Relaxed surfaces of Ca2Li2Cu3Zn12 (R-3m)

Miller indices refer to the conventional cell with roughly a = 8.9 Å, c = 12.9 Å. A slab's termination, or an adsorbate's site, needn't be the most stable one. Unless it was free, the lattice is the bulk crystal's, which may come from another functional.

A (10-11) slab (8 Ca, 12 Cu, 8 Li and 48 Zn atoms), relaxed in r2SCAN:
76
Lattice="6.6713 0 0 1.4358 13.2651 0 0 0 28.2223" pbc="T T F"
Cu 1.006 6.894 7.84
Ca 5.325 4.778 8.368
Ca 6.021 11.402 8.412
Zn 4.943 1.454 8.606
Zn 1.895 4.776 8.558
Zn 5.694 8.032 8.565
Zn 2.718 11.426 8.605
Zn 1.477 9.107 8.833
Zn 2.471 0.452 8.872
Zn 0.694 2.357 8.891
Zn 3.217 7.11 8.871
Zn 3.1 2.834 9.736
Zn 3.904 9.45 9.792
Li 8.028 13.191 10.045
Li 7.254 6.516 10.206
Cu 4.076 0.652 10.844
Zn 5.592 2.668 10.811
Cu 1.071 3.965 10.849
Zn 3.235 5.284 10.789
Cu 4.768 7.277 10.844
Zn 6.342 9.284 10.802
Cu 1.806 10.609 10.826
Zn 3.973 11.931 10.831
Li 1.515 1.339 11.448
Li 2.226 8.006 11.437
Zn 5.657 5.087 11.813
Zn 6.413 11.738 11.78
Zn 2.165 12.151 12.749
Zn 5.65 0.842 12.758
Zn 1.439 5.516 12.759
Zn 6.35 7.476 12.753
Ca 3.476 3.117 13.056
Zn 6.88 3.153 13.098
Zn 3.867 6.492 13.09
Ca 4.195 9.758 13.061
Zn 7.593 9.79 13.095
Zn 4.605 13.135 13.106
Cu 1.081 0.966 14.114
Cu 1.79 7.599 14.108
Zn 5.676 2.073 15.132
Zn 2.663 5.413 15.124
Zn 6.373 8.695 15.116
Zn 3.386 12.041 15.128
Ca 6.067 5.449 15.166
Ca 6.783 12.073 15.161
Zn 3.193 1.089 15.469
Zn 1.432 3.05 15.464
Zn 3.893 7.724 15.465
Zn 2.143 9.68 15.473
Zn 3.886 3.479 16.409
Zn 4.565 10.093 16.442
Li 0.646 0.56 16.786
Li 1.357 7.226 16.774
Cu 4.774 1.289 17.378
Zn 6.308 3.282 17.433
Cu 1.801 4.6 17.373
Zn 3.951 5.897 17.411
Cu 5.467 7.914 17.378
Zn 7.005 9.9 17.391
Cu 2.501 11.222 17.396
Zn 4.637 12.547 17.42
Li 2.288 2.05 18.016
Li 2.95 8.64 18.177
Zn 7.075 12.381 18.43
Zn 6.443 5.731 18.486
Zn 2.178 6.209 19.332
Zn 6.326 1.456 19.352
Zn 7.071 8.114 19.35
Zn 2.83 12.724 19.389
Zn 4.6 7.111 19.617
Zn 1.589 10.405 19.618
Zn 3.849 0.533 19.658
Zn 0.977 3.789 19.664
Ca 4.958 10.428 19.811
Ca 4.218 3.788 19.854
Cu 1.865 1.672 20.382

A (10-11) slab (4 Ca, 6 Cu, 4 Li and 24 Zn atoms), relaxed in r2SCAN with the first 13 atoms held:
38
Lattice="6.6713 0 0 -0.7179 6.6325 0 0 0 27.1929" pbc="T T F"
Li 5.151 1.365 11.464
Zn 0.999 5.092 11.802
Zn 1.044 0.835 12.764
Zn 5.235 5.505 12.764
Zn -0.21 3.148 13.082
Ca 3.179 3.134 13.069
Zn 2.801 6.502 13.082
Cu 5.594 0.967 14.111
Zn 0.999 2.063 15.141
Zn 4.01 5.418 15.141
Ca 0.62 5.431 15.153
Zn 3.474 1.098 15.458
Zn 5.235 3.061 15.458
Cu 6.384 0.258 7.84
Ca 1.331 4.794 8.362
Zn 1.697 1.403 8.562
Zn 4.741 4.794 8.562
Zn 4.166 0.483 8.871
Zn 5.921 2.439 8.871
Zn 3.499 2.847 9.75
Li -0.595 6.523 10.21
Cu 2.613 0.671 10.839
Zn 1.056 2.67 10.795
Cu 5.567 3.962 10.839
Zn 3.412 5.295 10.795
Zn 2.815 3.462 16.448
Li 6.022 0.582 16.778
Cu 1.92 1.307 17.395
Zn 0.358 3.279 17.399
Cu 4.861 4.583 17.395
Zn 2.732 5.924 17.399
Li 4.442 2.001 18.193
Zn 0.246 5.767 18.428
Zn 0.303 1.493 19.355
Zn 4.502 6.171 19.355
Zn 2.799 0.484 19.626
Zn 5.774 3.798 19.626
Ca 2.42 3.816 19.799

A (0001) slab (6 Ca, 9 Cu, 6 Li and 36 Zn atoms), relaxed in r2SCAN with the first 19 atoms held:
57
Lattice="8.9125 0 0 -4.4563 7.7185 0 0 0 26.6094" pbc="T T F"
Li 0 5.146 11.756
Zn 2.254 1.301 12.457
Zn 6.659 1.301 12.457
Zn 4.456 5.116 12.457
Cu 4.456 0 12.618
Cu -2.228 3.859 12.618
Cu 2.228 3.859 12.618
Zn 0 2.602 12.779
Zn -2.203 6.417 12.779
Zn 2.203 6.417 12.779
Li 4.456 2.573 13.479
Ca 0 0 14.628
Zn 3.137 0.289 14.741
Zn 5.775 0.289 14.741
Zn 1.819 2.573 14.741
Zn 7.094 2.573 14.741
Zn 3.137 4.857 14.741
Zn 5.775 4.857 14.741
Ca 0 5.146 14.853
Li 0 0 7.032
Zn 4.456 0 8.219
Zn -2.228 3.859 8.219
Zn 2.228 3.859 8.219
Zn 2.146 1.239 8.428
Zn 6.767 1.239 8.428
Cu 0 2.508 8.434
Zn 4.456 5.241 8.428
Cu -2.284 6.464 8.434
Cu 2.284 6.464 8.434
Li 0 5.146 8.923
Ca 4.456 2.573 10.315
Ca 0 0 10.474
Zn -1.316 2.863 10.526
Zn 1.316 2.863 10.526
Zn -2.635 5.147 10.526
Zn 2.635 5.147 10.526
Zn -1.318 7.427 10.526
Zn 1.318 7.427 10.526
Li 4.456 2.573 16.064
Zn 0 2.511 16.636
Zn -2.281 6.463 16.636
Zn 2.281 6.463 16.636
Cu 2.219 1.281 16.821
Cu 6.694 1.281 16.821
Cu 4.456 5.157 16.821
Zn 4.456 0.024 17.059
Zn 2.249 3.847 17.059
Zn 6.663 3.847 17.059
Li 0 0 18.095
Zn -1.292 2.269 18.925
Zn 1.292 2.269 18.925
Zn -3.137 5.465 18.925
Zn 3.137 5.465 18.925
Zn -1.845 7.703 18.925
Zn 1.845 7.703 18.925
Ca 0 5.146 19.073
Ca 4.456 2.573 19.221

A (01-12) slab (6 Ca, 9 Cu, 6 Li and 36 Zn atoms), relaxed in r2SCAN with the first 19 atoms held:
57
Lattice="6.6713 0 0 0 8.9125 0 0 0 28.8051" pbc="T T F"
Zn 3.519 2.254 12.422
Li 5.151 4.456 12.443
Zn 3.519 6.659 12.422
Zn 1.044 3.137 12.924
Zn 1.044 5.775 12.924
Ca 1.338 0 13.021
Zn 4.727 0 13.002
Cu 5.594 2.228 13.926
Cu 5.594 6.684 13.926
Ca 3.179 4.456 14.832
Zn 3.474 1.319 14.929
Zn 6.461 4.456 14.85
Zn 3.474 7.594 14.929
Li 6.038 0 15.41
Zn 0.999 2.203 15.43
Zn 0.999 6.71 15.43
Cu 1.9 0 16.383
Zn 5.235 2.638 16.383
Zn 5.235 6.275 16.383
Li 6.132 0 7.219
Zn 4.192 2.221 7.692
Zn 4.192 6.692 7.692
Zn 1.853 1.34 8.047
Ca 1.961 4.456 7.958
Zn 1.853 7.573 8.047
Zn 5.425 4.456 8.108
Cu 6.333 2.247 8.911
Cu 6.333 6.665 8.911
Zn 0.504 0 9.87
Ca 3.96 0 9.899
Zn 4.192 3.171 10.117
Zn 4.192 5.742 10.117
Li 0.093 4.456 10.444
Zn 1.719 2.27 10.509
Zn 1.719 6.642 10.509
Zn 5.98 1.824 11.449
Zn 5.98 7.088 11.449
Cu 2.591 4.456 11.509
Li 4.406 0 17.444
Zn 2.785 2.218 17.359
Zn 2.785 6.695 17.359
Zn 0.336 1.333 17.77
Zn 0.336 7.579 17.77
Ca 0.585 4.456 18.038
Zn 3.978 4.456 17.982
Cu 4.892 2.255 18.818
Cu 4.892 6.657 18.818
Zn 5.938 0 19.676
Ca 2.283 0 19.808
Zn 2.804 3.022 19.945
Zn 2.804 5.89 19.945
Zn 0.236 2.323 20.329
Zn 0.236 6.59 20.329
Li 5.049 4.456 20.796
Cu 1.118 4.456 20.913
Zn 4.506 1.397 21.135
Zn 4.506 7.515 21.135

A (11-20) slab (6 Ca, 9 Cu, 6 Li and 36 Zn atoms), relaxed in r2SCAN with the first 19 atoms held:
57
Lattice="6.6713 0 0 1.4358 9.8249 0 0 0 27.07" pbc="T T F"
Zn 2.48 3.459 11.966
Zn 5.627 6.366 11.966
Zn 0 0 12.466
Zn 4.955 3.96 12.85
Zn 3.152 5.865 12.85
Zn 2.434 0.952 12.901
Cu 0.359 2.456 12.876
Cu 1.077 7.369 12.876
Zn 5.673 8.873 12.901
Zn 0.718 4.912 13.285
Zn 4.909 1.454 13.785
Zn 3.198 8.371 13.785
Cu 3.336 0 15.104
Li 0.803 0.973 15.104
Ca 2.774 3.362 15.104
Zn 6.163 3.38 15.104
Zn 1.944 6.445 15.104
Ca 5.333 6.463 15.104
Li 7.304 8.852 15.104
Zn 4.781 1.574 7.788
Zn 3.326 8.251 7.788
Zn 0.718 4.912 8.16
Zn 2.392 0.897 8.392
Zn 5.715 8.928 8.392
Cu 6.97 2.473 8.516
Zn 5.013 3.993 8.491
Zn 3.094 5.832 8.491
Cu 1.137 7.351 8.516
Zn 0 0 8.7
Zn 2.55 3.381 9.157
Zn 5.557 6.444 9.157
Cu 4.054 4.912 10.64
Zn 1.225 1.53 10.65
Ca 4.621 1.55 10.699
Li 6.596 3.934 10.702
Li 1.511 5.891 10.702
Ca 3.486 8.275 10.699
Zn 6.882 8.295 10.65
Zn 4.913 1.432 16.413
Zn 3.194 8.393 16.413
Zn 0.718 4.912 16.95
Zn 2.468 0.961 17.302
Cu 7.022 2.469 17.302
Cu 1.085 7.356 17.302
Zn 5.639 8.864 17.302
Zn 4.945 3.911 17.359
Zn 3.162 5.914 17.359
Zn 0 0 17.696
Zn 2.427 3.445 18.367
Zn 5.68 6.38 18.367
Cu 4.054 4.912 19.394
Zn 1.17 1.492 19.482
Zn 6.937 8.333 19.482
Ca 4.544 1.52 19.602
Li 6.569 3.928 19.558
Li 1.538 5.897 19.558
Ca 3.563 8.304 19.602

A (11-23) slab (8 Ca, 12 Cu, 8 Li and 48 Zn atoms), relaxed in r2SCAN with the first 27 atoms held:
76
Lattice="6.6713 0 0 -0.7179 14.2428 0 0 0 27.881" pbc="T T F"
Zn 1.717 3.481 12.269
Ca 1.338 10.595 12.322
Zn 4.727 10.588 12.305
Cu 2.618 5.877 12.404
Cu 5.594 12.999 12.404
Zn 0.508 1.166 12.502
Ca 3.897 1.16 12.485
Zn 3.519 8.273 12.538
Zn 5.953 3.401 13.313
Li 5.151 6.213 13.317
Zn 1.044 7.617 13.313
Zn 3.474 12.491 13.658
Zn 0.999 13.493 13.824
Cu 5.594 8.816 13.941
Zn 3.519 4.138 14.057
Zn 1.044 5.141 14.223
Zn 3.474 10.015 14.568
Li 6.038 11.419 14.564
Zn 5.235 14.23 14.568
Zn 0.999 9.359 15.343
Ca 1.338 2.229 15.396
Zn 4.727 2.223 15.379
Cu 5.594 4.633 15.478
Cu 1.9 11.754 15.478
Zn -0.21 7.043 15.576
Ca 3.179 7.037 15.559
Zn 2.801 14.15 15.612
Zn 4.888 0.788 7.723
Li 0.161 13.837 7.691
Zn 2.454 1.857 7.858
Cu -0.476 11.202 8.08
Zn 0.038 2.434 8.389
Zn 4.182 12.565 8.392
Ca 2.074 4.83 9.086
Ca 3.938 9.446 9.248
Zn 1.725 11.782 9.174
Zn 5.556 4.766 9.253
Cu 2.517 14.198 9.336
Zn 0.595 9.432 9.369
Zn 4.282 2.503 9.497
Cu -0.318 7.075 9.475
Li 6.031 0.282 10.112
Zn 1.787 1.785 10.313
Zn 5.924 11.752 10.344
Zn 4.199 6.599 10.593
Zn 1.77 7.614 10.691
Cu 6.319 2.929 10.877
Zn 3.504 12.523 10.996
Zn 1.027 13.489 11.161
Zn 4.168 4.155 11.492
Li 0.141 5.53 11.496
Zn 5.938 8.373 11.516
Zn 5.265 9.27 16.349
Li 4.383 12.108 16.376
Zn 0.351 13.478 16.393
Zn 3.524 4.148 16.719
Zn 0.976 5.089 16.813
Cu 5.607 0.459 17
Zn 2.747 10.043 17.181
Zn 0.319 11.04 17.294
Zn 3.472 1.584 17.558
Li 5.88 3.102 17.741
Zn 5.223 5.89 17.761
Zn 0.973 0.895 18.389
Zn 3.944 8.127 18.368
Cu 4.831 10.536 18.393
Cu 2.05 3.411 18.507
Zn 2.743 5.885 18.555
Ca 0.588 8.179 18.557
Zn 5.639 12.856 18.623
Ca 2.455 12.807 18.792
Zn 0.39 5.051 19.334
Zn 5.224 0.948 19.494
Zn 2.824 1.559 20.017
Li 4.389 3.955 20
Zn 0.343 2.643 20.113

A (02-21) slab (6 Ca, 9 Cu, 6 Li and 36 Zn atoms), relaxed in r2SCAN with the first 22 atoms held:
57
Lattice="8.9125 0 0 -4.4563 8.8731 0 0 0 25.7346" pbc="T T F"
Li 4.456 2.11 10.838
Zn 1.819 3.318 11.203
Zn 7.094 3.318 11.203
Li 4.456 4.525 11.569
Zn 2.254 0.763 11.758
Zn 6.659 0.763 11.758
Zn 0 5.187 11.801
Ca 4.456 7.489 12.467
Zn -1.319 7.297 12.711
Zn 1.319 7.297 12.711
Cu 4.456 0.54 13.05
Cu -2.228 4.976 13.05
Cu 2.228 4.976 13.05
Zn 3.137 2.655 13.39
Zn 5.775 2.655 13.39
Ca 0 2.464 13.633
Zn 2.254 0.317 14.342
Zn 6.659 0.317 14.342
Zn 4.456 4.766 14.3
Li 0 5.428 14.531
Zn -2.638 6.635 14.897
Zn 2.638 6.635 14.897
Li 0 0.326 7.709
Zn -1.447 8.808 7.701
Zn 1.447 8.808 7.701
Zn 4.456 1.948 8.2
Zn -2.281 6.433 8.162
Zn 2.281 6.433 8.162
Ca 0 4.097 8.677
Zn 3.154 4.048 8.935
Zn 5.759 4.048 8.935
Cu 2.203 1.735 9.272
Cu 6.71 1.735 9.272
Cu 4.456 6.162 9.408
Zn -3.109 8.258 9.778
Zn 3.109 8.258 9.778
Ca 0 7.905 10.043
Zn 0 1.493 10.512
Zn -2.254 5.839 10.678
Zn 2.254 5.839 10.678
Li 0 7.891 15.192
Zn 2.224 4.069 15.361
Zn 6.689 4.069 15.361
Zn 4.456 8.488 15.621
Zn 1.39 1.717 16.363
Zn 7.523 1.717 16.363
Ca 4.456 1.955 16.364
Cu 0 3.792 16.65
Cu -2.213 8.278 16.761
Cu 2.213 8.278 16.761
Zn -1.312 5.939 17.071
Zn 1.312 5.939 17.071
Ca 4.456 5.86 17.422
Zn 0 8.019 17.762
Zn 2.155 3.655 17.881
Zn 6.757 3.655 17.881
Li 0 0.73 18.325

A (01-11) slab (10 Ca, 15 Cu, 10 Li and 60 Zn atoms), relaxed in r2SCAN with the first 28 atoms held:
95
Lattice="8.9125 0 0 -4.4563 14.8939 0 0 0 26.1381" pbc="T T F"
Zn 3.137 3.482 11.115
Zn 5.775 3.482 11.115
Li 4.456 9.675 11.522
Zn 0 10.259 11.911
Zn 0 0.635 12.027
Cu 4.456 5.447 11.969
Li 4.456 1.219 12.415
Zn 3.137 7.412 12.822
Zn 5.775 7.412 12.822
Ca 0 7.166 13.011
Zn -2.203 14.58 12.973
Zn 2.203 14.58 12.973
Zn 1.819 2.298 13.069
Zn 7.094 2.298 13.069
Cu -2.228 9.745 13.069
Cu 2.228 9.745 13.069
Ca 4.456 12.324 13.128
Zn 2.254 4.91 13.165
Zn 6.659 4.91 13.165
Zn -1.319 12.078 13.316
Zn 1.319 12.078 13.316
Li 4.456 3.377 13.723
Zn 0 3.961 14.111
Zn 4.456 9.231 14.227
Cu 0 14.043 14.169
Li 0 9.815 14.616
Zn 3.137 1.114 15.023
Zn 5.775 1.114 15.023
Li 4.459 11.35 7.117
Zn 4.461 8.043 7.784
Cu 0.003 3.193 8.008
Ca 4.458 4.872 8.487
Zn -1.366 5.154 8.475
Zn 1.372 5.153 8.475
Ca 0.002 9.975 8.566
Cu 2.3 7.452 8.724
Cu 6.619 7.452 8.723
Zn -2.256 12.365 8.659
Zn 2.262 12.367 8.657
Zn -1.557 14.829 8.743
Zn 1.559 14.83 8.743
Zn 2.176 2.561 8.751
Zn 6.742 2.562 8.756
Li 0.002 0.573 8.925
Zn 3.084 9.891 8.893
Zn 5.834 9.891 8.894
Zn 4.458 1.754 9.615
Zn 0.001 6.998 9.727
Cu 4.458 11.799 9.833
Li 4.457 7.471 10.282
Zn -3.122 13.722 10.67
Zn 3.128 13.722 10.67
Zn 2.241 5.978 10.791
Zn 6.671 5.977 10.79
Zn -1.805 8.632 10.849
Ca 0 13.398 10.837
Cu 2.224 1.153 10.867
Cu 6.69 1.152 10.867
Ca 0 3.618 10.882
Zn 1.806 8.632 10.851
Zn -2.235 11.21 11.009
Zn 2.235 11.209 11.007
Zn -2.228 8.295 15.138
Zn 2.231 8.297 15.142
Ca 0 0.98 15.243
Cu 2.172 3.427 15.296
Cu 6.74 3.425 15.296
Ca 4.456 6.089 15.324
Zn -2.661 10.879 15.297
Zn 2.66 10.88 15.296
Zn -2.214 13.515 15.346
Zn 2.213 13.514 15.345
Zn -1.344 5.785 15.446
Zn 1.338 5.785 15.447
Li -0.001 12.025 15.861
Cu -0.001 7.691 16.304
Zn 4.455 12.552 16.443
Zn 4.455 2.886 16.49
Li -0.002 4.065 17.171
Zn -1.368 9.611 17.243
Zn 1.363 9.612 17.244
Zn 2.156 1.96 17.356
Zn 6.748 1.96 17.361
Zn 2.837 4.626 17.398
Zn 6.072 4.626 17.397
Cu -2.17 12.071 17.422
Cu 2.163 12.071 17.422
Zn 2.188 7.117 17.485
Zn 6.719 7.118 17.483
Ca 4.454 9.531 17.568
Zn -3.126 14.444 17.634
Zn 3.117 14.446 17.633
Ca -0.002 14.616 17.669
Zn -0.005 11.476 18.349
Li -0.003 8.135 19.022

A (21-31) slab (8 Ca, 12 Cu, 8 Li and 48 Zn atoms), relaxed in r2SCAN with the first 30 atoms held:
76
Lattice="6.6713 0 0 2.1537 15.3964 0 0 0 26.1132" pbc="T T F"
Zn 3.916 13.623 11.195
Ca 2.774 3.218 11.327
Zn 6.163 3.236 11.332
Zn 3.87 10.953 11.365
Zn 3.198 8.394 11.514
Cu 1.795 12.4 11.776
Zn 4.909 1.01 12.037
Zn 1.944 6.169 12.219
Ca 5.333 6.186 12.224
Zn 6.391 13.847 12.186
Zn 6.345 11.178 12.356
Zn 2.434 0.274 12.738
Li 7.304 8.473 12.916
Zn 2.154 14.633 12.878
Cu 0.359 1.706 13.197
Cu 4.771 9.404 13.197
Zn 0.718 4.176 13.516
Li 2.239 10.336 13.479
Zn 4.955 3.138 13.657
Zn 3.198 7.631 14.039
Zn 3.152 4.961 14.208
Ca 4.21 12.622 14.17
Zn 7.599 12.64 14.176
Zn 2.48 2.402 14.358
Cu 1.077 6.408 14.619
Zn 6.345 10.414 14.881
Zn 5.673 7.855 15.03
Zn 1.226 0.177 15.063
Ca 4.615 0.194 15.068
Zn 5.627 5.186 15.199
Cu 3.915 6.043 7.718
Li 1.066 6.359 7.661
Cu 8.414 13.734 7.838
Zn 6.66 0.759 7.987
Zn 6.402 15.066 8.057
Zn 2.611 4.062 8.387
Ca 3.419 9.126 8.405
Zn 2.394 1.509 8.53
Zn 6.839 9.085 8.549
Zn 3.958 14.372 8.643
Cu 0.463 2.984 8.985
Zn 5.573 7.023 9.213
Ca 6.078 12.099 9.23
Zn 5.038 4.45 9.299
Zn 4.858 1.887 9.374
Zn 2.723 12.13 9.354
Zn 3.105 6.248 9.93
Zn 7.373 5.204 10.078
Li 7.988 14.424 10.151
Cu 3.338 0.033 10.388
Cu 1.079 7.662 10.363
Zn 1.442 10.169 10.631
Li 0.772 0.918 10.686
Zn 5.629 9.149 10.819
Zn 3.899 9.641 15.565
Li 6.632 2.504 15.695
Zn 1.443 8.603 15.798
Cu 4.051 3.378 15.991
Cu 1.746 11.139 16.08
Li 1.536 4.427 16.348
Zn 2.175 13.583 16.326
Zn 6.43 12.57 16.639
Zn 6.775 6.648 17.037
Zn 2.642 1.428 17.092
Zn 4.061 11.763 17.084
Zn 4.557 14.267 17.062
Ca 3.506 6.7 17.165
Cu 0.356 0.4 17.421
Zn 5.679 4.456 17.745
Zn 5.134 1.928 17.861
Ca 6.142 9.613 17.934
Zn 2.754 9.74 17.856
Zn 6.957 14.8 17.86
Zn 0.844 2.718 18.333
Zn 3.227 3.659 18.298
Li 1.951 12.422 18.638

A (12-32) slab (8 Ca, 12 Cu, 8 Li and 48 Zn atoms), relaxed in r2SCAN with the first 29 atoms held:
76
Lattice="9.9293 0 0 0.9647 11.0909 0 0 0 25.5987" pbc="T T F"
Zn 2.148 3.826 10.943
Zn 2.259 10.673 11.13
Li 7.008 7.899 11.171
Zn 7.224 10.632 11.16
Zn 2.658 8.1 11.443
Zn 4.746 9.732 11.431
Ca 7.166 2.584 11.483
Zn 0.965 6.049 11.728
Cu 3.447 5.719 11.972
Cu 8.412 5.719 11.972
Zn 5.929 5.39 12.216
Zn 2.148 1.706 12.513
Zn 4.236 3.339 12.502
Ca 9.657 8.854 12.461
Zn 4.635 0.766 12.815
Zn 9.6 0.807 12.784
Li 9.815 3.54 12.773
Zn 4.746 7.613 13.001
Cu 6.412 9.474 13.298
Zn 7.113 0.245 13.596
Li 2.043 4.318 13.824
Zn 2.259 7.051 13.812
Zn 7.224 7.092 13.782
Zn 7.623 4.519 14.095
Zn 9.71 6.151 14.083
Ca 3.166 10.094 14.135
Zn 5.929 2.468 14.381
Cu 3.447 2.138 14.624
Cu 8.412 2.138 14.624
Zn 4.649 7.888 7.777
Zn 3.669 3.71 7.88
Cu 5.328 5.567 8.15
Li 0.532 0.195 8.261
Zn 1.328 3.051 8.512
Zn 6.128 3.077 8.506
Zn 7.104 7.391 8.469
Ca 2.125 6.206 8.7
Zn 6.709 0.617 8.83
Zn 8.656 2.416 8.86
Zn 6.004 9.66 9.033
Cu 3.451 9.287 9.34
Cu 8.465 9.3 9.373
Zn 0.981 8.934 9.595
Ca 3.648 1.248 9.701
Zn 7.236 5.176 9.743
Zn 9.225 6.972 9.856
Zn 9.656 4.414 10.112
Zn 4.632 4.375 10.205
Li 4.798 7.07 10.203
Zn 8.756 0.108 10.359
Cu 0.495 1.948 10.593
Zn 0.952 1.847 14.868
Ca 4.744 5.295 15.136
Zn 8.078 9.197 15.155
Zn 10.136 10.91 15.199
Zn 5.586 8.313 15.373
Li 5.874 11.066 15.395
Zn 10.537 8.264 15.535
Zn 9.654 4.03 15.722
Cu 1.447 5.911 15.911
Zn 3.069 7.789 16.194
Zn 7.192 3.435 16.464
Zn 2.316 3.461 16.511
Zn 2.7 0.922 16.733
Zn 4.758 2.665 16.733
Li 6.918 0.744 16.752
Ca 8.149 6.507 16.949
Zn 1.89 10.081 17.029
Cu 4.367 9.721 17.081
Cu 9.325 9.673 17.224
Zn 6.838 9.292 17.484
Zn 3.252 5.583 17.713
Ca 9.745 1.747 17.804
Zn 5.071 7.377 17.757
Zn 0.773 4.855 18.001
Li 1.363 7.695 18.319

A (10-14) slab (8 Ca, 12 Cu, 8 Li and 48 Zn atoms), relaxed in r2SCAN with the first 28 atoms held:
76
Lattice="8.9125 0 0 0 11.1328 0 0 0 26.7393" pbc="T T F"
Zn 3.137 2.972 11.385
Zn 5.775 2.972 11.385
Zn 2.203 7.691 11.909
Zn 6.71 7.691 11.909
Zn 1.819 0.86 12.256
Zn 7.094 0.86 12.256
Cu 0 6.427 12.256
Zn 2.203 5.163 12.604
Zn 6.71 5.163 12.604
Zn 3.137 9.882 13.127
Zn 5.775 9.882 13.127
Ca 0 9.658 13.342
Li 4.456 1.341 13.422
Zn 4.456 4.082 13.398
Cu 2.228 2.859 13.728
Cu 6.684 2.859 13.728
Li 0 4.377 14.034
Zn 0 1.636 14.059
Ca 4.456 7.193 14.114
Zn 1.319 6.97 14.329
Zn 7.594 6.97 14.329
Zn 2.254 0.556 14.852
Zn 6.659 0.556 14.852
Zn 2.638 4.858 15.2
Zn 6.275 4.858 15.2
Cu 4.456 10.425 15.2
Zn 2.254 9.16 15.547
Zn 6.659 9.16 15.547
Li 4.456 4.271 7.19
Li 0 7.677 7.525
Zn 4.456 7.022 7.713
Cu 2.296 5.894 8.015
Cu 6.617 5.894 8.015
Zn 0 4.888 8.179
Ca 4.456 10.383 8.218
Zn 1.239 10.113 8.567
Zn 7.673 10.113 8.567
Zn 2.31 3.649 8.912
Zn 6.603 3.649 8.912
Zn 2.593 8.034 9.205
Zn 6.319 8.034 9.205
Cu 4.456 2.407 9.309
Zn 2.295 1.148 9.592
Zn 6.618 1.148 9.592
Zn 1.315 5.889 10.243
Zn 7.598 5.889 10.243
Li 0 8.356 10.314
Ca 4.456 5.624 10.353
Zn 0 0.119 10.548
Cu 2.259 9.986 10.803
Cu 6.654 9.986 10.803
Li 4.456 0.357 11.084
Zn 4.456 8.74 11.055
Ca 0 3.184 11.153
Zn 1.29 2.78 15.984
Zn 7.622 2.78 15.984
Ca 4.456 2.512 16.323
Li 0 5.365 16.391
Zn 0 8.087 16.359
Cu 2.234 6.841 16.613
Cu 6.679 6.841 16.613
Zn 4.456 5.586 16.959
Ca 0 0.012 17.138
Li 4.456 8.571 17.287
Zn 3.127 11 17.339
Zn 5.786 11 17.339
Zn 2.165 4.575 17.855
Zn 6.747 4.575 17.855
Cu 0 3.348 18.077
Zn 1.848 8.837 18.112
Zn 7.065 8.837 18.112
Zn 2.072 1.991 18.305
Zn 6.841 1.991 18.305
Zn 3.197 6.783 18.894
Zn 5.715 6.783 18.894
Ca 0 6.511 19.22

A (01-15) slab (10 Ca, 15 Cu, 10 Li and 60 Zn atoms), relaxed in r2SCAN with the first 38 atoms held:
95
Lattice="8.9125 0 0 4.4563 13.5467 0 0 0 26.6342" pbc="T T F"
Cu 2.228 5.661 11.151
Cu 6.684 5.661 11.151
Zn 6.275 12.434 11.151
Zn 11.55 12.434 11.151
Zn 8.913 4.518 11.697
Zn 2.254 3.181 11.8
Zn 6.659 3.181 11.8
Ca 4.456 9.956 11.85
Zn 7.594 10.265 11.867
Zn 10.231 10.265 11.867
Li 8.913 12.83 12.348
Cu 4.456 1.996 12.36
Li 4.456 4.709 12.372
Zn 2.254 0.811 12.921
Zn 6.659 0.811 12.921
Zn 3.137 7.274 12.854
Zn 5.775 7.274 12.854
Ca 8.913 7.583 12.871
Zn 4.456 13.021 13.023
Zn 1.819 5.105 13.57
Zn 7.094 5.105 13.57
Cu 6.684 11.878 13.57
Cu 11.141 11.878 13.57
Zn 8.913 10.735 14.117
Zn 6.659 9.399 14.219
Zn 11.166 9.399 14.219
Ca 8.913 2.626 14.269
Zn 3.137 2.936 14.286
Zn 5.775 2.936 14.286
Li 4.456 5.5 14.768
Cu 4.456 8.213 14.779
Li 4.456 10.927 14.791
Ca 4.456 0.254 15.29
Zn 6.659 7.028 15.34
Zn 11.166 7.028 15.34
Zn 5.775 13.491 15.273
Zn 12.05 13.491 15.273
Zn 8.913 5.692 15.442
Li 8.913 0.186 7.168
Li 8.913 5.744 7.303
Cu 8.913 2.786 7.867
Ca 4.456 8.687 7.994
Zn 2.175 1.819 8.135
Zn 6.738 1.819 8.135
Zn 4.456 0.645 8.208
Zn 7.64 8.332 8.163
Zn 10.185 8.332 8.163
Zn 2.587 6.271 8.739
Zn 6.325 6.271 8.739
Cu 6.636 13.007 8.795
Cu 11.189 13.007 8.795
Zn 4.456 11.81 9.175
Ca 4.456 3.79 9.286
Zn 6.646 10.481 9.336
Zn 11.179 10.481 9.336
Zn 1.359 4.108 9.383
Zn 7.554 4.108 9.383
Li 8.913 11.915 9.596
Li 8.913 6.55 9.856
Cu 8.913 9.345 10.008
Ca 8.913 1.354 10.391
Zn 3.157 1.054 10.493
Zn 5.755 1.054 10.493
Zn 4.456 6.781 10.539
Zn 6.71 8.148 10.602
Zn 11.115 8.148 10.602
Cu 2.212 4.564 15.99
Cu 6.701 4.564 15.99
Zn 7.085 11.349 15.964
Zn 10.74 11.349 15.964
Zn 2.189 2.072 16.524
Zn 6.723 2.072 16.524
Zn 4.456 3.416 16.582
Zn 3.165 9.181 16.608
Zn 5.747 9.181 16.608
Ca 8.913 8.851 16.736
Cu 8.913 0.886 17.121
Li 8.913 3.749 17.527
Li 4.456 11.852 17.527
Zn 7.577 6.175 17.775
Zn 10.248 6.175 17.775
Ca 4.456 6.385 17.831
Zn 6.742 13.249 17.796
Zn 11.083 13.249 17.796
Zn 8.913 11.872 17.991
Cu 6.742 10.689 18.312
Cu 11.083 10.689 18.312
Zn 2.6 3.944 18.388
Zn 6.313 3.944 18.388
Zn 6.704 8.285 18.883
Zn 11.121 8.285 18.883
Zn 4.456 9.617 18.948
Zn 1.304 1.833 18.96
Zn 7.609 1.833 18.96
Ca 4.456 1.521 19.171
